Relaxed structures: R-3m Sb(01-15) on P-1 Mg2V2O7(001)

4 cells of Sb(01-15) on 5 of Mg2V2O7(001), with [1-321] along [1-10]; the film is strained by +2.9% and +0.5% in the plane and −1.0% along its normal. The learned potential PET-MAD placed the film on the substrate, for up to three pairs of terminations. DFT then relaxed up to 6 Å on each side of the interface, with the rest of the substrate held and the rest of the film rigid, and the same atoms of each slab alone.

The interface (Mg40O140Sb48V40), relaxed in r2SCAN+rVV10:
268
Lattice="-5.7073 5.3092 0 -13.2003 -10.6184 0 0 0 44.8" pbc="T T F"
O -15.488 -7.509 6.576
O -10.565 -7.509 6.576
O -11.35 -2.2 6.576
O -6.427 -2.2 6.576
O -7.211 3.109 6.576
O -12.228 -9.771 6.843
O -13.013 -4.462 6.843
O -8.09 -4.462 6.843
O -8.874 0.848 6.843
O -3.951 0.848 6.843
Mg -14.093 -6.134 7.154
Mg -9.17 -6.134 7.154
Mg -9.954 -0.825 7.154
Mg -5.032 -0.825 7.154
Mg -5.816 4.484 7.154
V -11.65 -8.35 7.533
V -12.434 -3.041 7.533
V -7.511 -3.041 7.533
V -8.295 2.268 7.533
V -3.372 2.268 7.533
O -12.919 -7.355 8.115
O -13.704 -2.045 8.115
O -8.781 -2.045 8.115
O -3.858 -2.045 8.115
O -4.642 3.264 8.115
O -15.245 -5.468 8.524
O -10.322 -5.468 8.524
O -11.106 -0.159 8.524
O -6.183 -0.159 8.524
O -1.26 -0.159 8.524
O -10.962 -8.586 9.198
O -11.746 -3.276 9.198
O -6.823 -3.276 9.198
O -7.607 2.033 9.198
O -2.684 2.033 9.198
V -15.705 -4.64 9.849
V -10.782 -4.64 9.849
V -5.859 -4.64 9.849
V -6.643 0.669 9.849
V -1.72 0.669 9.849
Mg -12.463 -7.578 10.341
Mg -13.247 -2.269 10.341
Mg -8.324 -2.269 10.341
Mg -3.401 -2.269 10.341
Mg -4.185 3.04 10.341
O -13.531 -9.333 10.627
O -14.315 -4.024 10.627
O -9.392 -4.024 10.627
O -10.177 1.285 10.627
O -5.254 1.285 10.627
O -16.648 -5.717 10.782
O -11.725 -5.717 10.782
O -12.509 -0.408 10.782
O -7.586 -0.408 10.782
O -2.663 -0.408 10.782
O -13.939 -6.768 11.613
O -9.016 -6.769 11.613
O -9.801 -1.459 11.613
O -4.878 -1.459 11.613
O -5.662 3.85 11.613
O -11.289 -8.474 11.865
O -12.073 -3.164 11.865
O -7.15 -3.165 11.865
O -7.935 2.145 11.865
O -3.012 2.145 11.865
Mg -18.064 -4.925 12.075
Mg -13.141 -4.925 12.075
Mg -8.218 -4.925 12.075
Mg -9.002 0.385 12.075
Mg -4.079 0.385 12.075
V -14.857 -7.763 12.638
V -9.934 -7.763 12.638
V -10.719 -2.454 12.638
V -5.796 -2.454 12.638
V -6.58 2.856 12.638
O -13.806 -9.061 13.332
O -14.59 -3.752 13.332
O -9.667 -3.752 13.332
O -4.744 -3.752 13.332
O -5.529 1.557 13.332
O -15.356 -6.858 13.912
O -10.433 -6.858 13.912
O -11.218 -1.549 13.912
O -6.295 -1.549 13.912
O -7.079 3.76 13.912
O -17.739 -5.364 14.084
O -12.816 -5.364 14.084
O -7.893 -5.364 14.084
O -8.677 -0.055 14.084
O -3.754 -0.055 14.084
V -13.113 -9.6 14.886
V -13.897 -4.29 14.886
V -8.974 -4.29 14.886
V -9.758 1.019 14.886
V -4.835 1.019 14.886
Mg -16.561 -6.375 15.396
Mg -11.638 -6.375 15.396
Mg -12.422 -1.066 15.396
Mg -7.499 -1.066 15.396
Mg -2.576 -1.066 15.396
O -12.326 -8.273 15.564
O -13.111 -2.964 15.564
O -8.188 -2.964 15.564
O -8.972 2.345 15.564
O -4.049 2.345 15.564
O -15.329 -4.734 15.816
O -10.406 -4.734 15.816
O -11.19 0.575 15.816
O -6.267 0.575 15.816
O -1.344 0.575 15.816
O -17.886 -5.372 16.656
O -12.963 -5.372 16.656
O -8.04 -5.372 16.656
O -8.824 -0.063 16.656
O -3.901 -0.063 16.656
O -15.181 -7.142 16.908
O -10.258 -7.142 16.908
O -11.042 -1.833 16.908
O -6.119 -1.833 16.908
O -6.904 3.476 16.908
Mg -16.654 -3.731 17.075
Mg -11.731 -3.731 17.075
Mg -6.808 -3.731 17.075
Mg -7.592 1.578 17.075
Mg -2.669 1.578 17.075
V -14.395 -5.816 17.585
V -9.472 -5.816 17.585
V -10.256 -0.507 17.585
V -5.333 -0.507 17.585
V -6.118 4.802 17.585
O -15.476 -4.742 18.388
O -10.553 -4.742 18.388
O -11.337 0.567 18.388
O -6.414 0.567 18.388
O -1.491 0.567 18.388
O -12.151 -8.557 18.559
O -12.935 -3.248 18.559
O -8.012 -3.248 18.559
O -8.797 2.061 18.559
O -3.874 2.061 18.559
O -13.701 -6.354 19.14
O -8.778 -6.354 19.14
O -9.563 -1.045 19.14
O -4.64 -1.045 19.14
O -5.424 4.264 19.14
V -12.65 -7.653 19.834
V -13.434 -2.344 19.834
V -8.511 -2.344 19.834
V -3.589 -2.344 19.834
V -4.373 2.966 19.834
Mg -15.151 -5.182 20.396
Mg -10.228 -5.182 20.396
Mg -11.012 0.127 20.396
Mg -6.089 0.127 20.396
Mg -1.166 0.127 20.396
O -11.296 -6.954 20.605
O -16.222 -6.944 20.599
O -12.082 -1.641 20.609
O -7.152 -1.638 20.586
O -2.24 -1.648 20.622
O -4.51 -3.354 20.848
O -13.565 -8.657 20.859
O -14.366 -3.336 20.857
O -9.435 -3.334 20.867
O -5.305 1.975 20.861
O -2.587 0.91 21.633
O -16.575 -4.391 21.711
O -11.645 -4.378 21.686
O -6.732 -4.404 21.704
O -7.503 0.92 21.736
O -13.989 -6.067 21.844
O -4.906 -0.787 21.835
O -9.049 -6.086 21.869
O -9.845 -0.76 21.874
O -5.712 4.546 21.865
Mg -15.03 -7.852 22.079
Mg -10.13 -7.835 22.14
Mg -5.968 -2.555 22.083
Mg -10.922 -2.517 22.11
Mg -6.769 2.785 22.132
V -17.512 -5.474 22.636
V -12.611 -5.428 22.628
V -3.506 -0.165 22.59
V -7.667 -5.467 22.66
V -8.446 -0.167 22.655
O -16.549 -6.864 23.247
O -7.463 -1.559 23.216
O -11.651 -6.793 23.271
O -12.367 -1.504 23.311
O -2.541 -1.512 23.301
O -13.074 -4.58 23.942
O -3.959 0.716 23.881
O -17.938 -4.704 24.011
O -8.142 -4.648 23.991
O -8.864 0.587 24.043
O -14.53 -8.101 24.205
O -5.495 -2.861 24.265
O -15.45 -2.797 24.331
O -6.292 2.568 24.439
O -10.448 -2.777 24.504
V -6.719 -1.804 24.839
V -15.78 -7.123 24.851
V -11.001 -7.092 24.935
V -11.726 -1.766 24.998
V -7.593 3.549 24.978
Mg -13.454 -9.307 25.303
Mg -14.243 -3.951 25.338
Mg -5.072 1.326 25.308
Mg -9.248 -4.013 25.446
Mg -10.059 1.303 25.377
O -6.062 -0.399 25.507
O -15.208 -5.724 25.583
O -10.419 -5.685 25.627
O -11.169 -0.347 25.716
O -1.355 -0.317 25.664
O -12.157 -7.875 25.874
O -12.865 -2.573 25.943
O -7.799 -2.541 25.872
O -3.577 2.604 25.875
O -8.693 2.718 25.931
Sb -15.795 -3.29 28.249
Sb -8.268 -4.639 28.286
Sb -6.623 -0.514 28.34
Sb -4.684 3.454 28.302
Sb -5.773 -3.271 28.796
Sb -3.994 0.665 28.849
Sb -15.258 -6.054 28.929
Sb -13.284 -2.047 29.001
Sb -11.998 -5.2 29.924
Sb -13.877 -9.206 29.982
Sb -10.096 -1.181 30.006
Sb -8.243 2.765 30.05
Sb -11.385 -7.927 30.746
Sb -9.523 -3.937 30.77
Sb -5.779 4.027 30.888
Sb -7.644 0.058 30.95
Sb -6.368 -3.072 31.644
Sb -15.846 -5.726 31.731
Sb -4.516 0.925 31.689
Sb -13.987 -1.739 31.776
Sb -15.175 -8.476 32.447
Sb -13.285 -4.511 32.418
Sb -3.876 -1.82 32.477
Sb -11.437 -0.502 32.46
Sb -12.335 -7.37 33.998
Sb -10.462 -3.388 33.998
Sb -1.008 -0.734 33.998
Sb -8.588 0.594 33.998
Sb -9.788 -6.156 34.746
Sb -17.369 -4.828 34.746
Sb -7.915 -2.174 34.746
Sb -6.042 1.808 34.746
Sb -6.677 -5.29 35.762
Sb -14.258 -3.963 35.762
Sb -4.804 -1.309 35.762
Sb -2.93 2.673 35.762
Sb -13.608 -6.717 36.516
Sb -11.735 -2.736 36.516
Sb -2.281 -0.081 36.516
Sb -9.861 1.246 36.516
Sb -12.27 -9.869 37.58
Sb -10.397 -5.887 37.58
Sb -8.523 -1.906 37.58
Sb -6.65 2.076 37.58
Sb -7.862 -4.652 38.294
Sb -15.442 -3.325 38.294
Sb -5.988 -0.67 38.294
Sb -4.115 3.312 38.294

The strained slab of R-3m Sb(01-15) alone (Sb48), relaxed in r2SCAN+rVV10:
48
Lattice="-5.7073 5.3092 0 -13.2003 -10.6184 0 0 0 23.04" pbc="T T F"
Sb -8.335 -4.579 6.485
Sb -15.914 -3.251 6.486
Sb -6.461 -0.598 6.486
Sb -4.587 3.384 6.487
Sb -15.244 -5.995 7.175
Sb -5.791 -3.342 7.175
Sb -13.371 -2.013 7.175
Sb -3.918 0.64 7.175
Sb -13.871 -9.176 8.241
Sb -11.997 -5.194 8.241
Sb -10.124 -1.213 8.241
Sb -8.251 2.769 8.241
Sb -11.381 -7.924 9.035
Sb -9.507 -3.943 9.034
Sb -7.634 0.039 9.035
Sb -5.762 4.021 9.035
Sb -15.848 -5.723 9.994
Sb -6.394 -3.068 9.994
Sb -13.975 -1.741 9.994
Sb -4.521 0.914 9.994
Sb -15.168 -8.481 10.712
Sb -13.294 -4.5 10.712
Sb -3.841 -1.845 10.712
Sb -11.421 -0.518 10.711
Sb -12.294 -7.393 12.228
Sb -10.421 -3.411 12.228
Sb -0.967 -0.756 12.228
Sb -8.548 0.571 12.228
Sb -9.748 -6.178 12.975
Sb -17.328 -4.851 12.975
Sb -7.874 -2.196 12.975
Sb -6.001 1.785 12.975
Sb -6.636 -5.313 13.992
Sb -14.217 -3.986 13.992
Sb -4.763 -1.331 13.992
Sb -2.89 2.651 13.992
Sb -13.567 -6.74 14.745
Sb -11.694 -2.758 14.745
Sb -2.24 -0.104 14.745
Sb -9.821 1.224 14.745
Sb -10.356 -5.91 15.81
Sb -17.936 -4.583 15.81
Sb -8.482 -1.928 15.81
Sb -6.609 2.054 15.81
Sb -7.821 -4.675 16.523
Sb -15.401 -3.348 16.523
Sb -5.947 -0.693 16.523
Sb -4.074 3.289 16.523
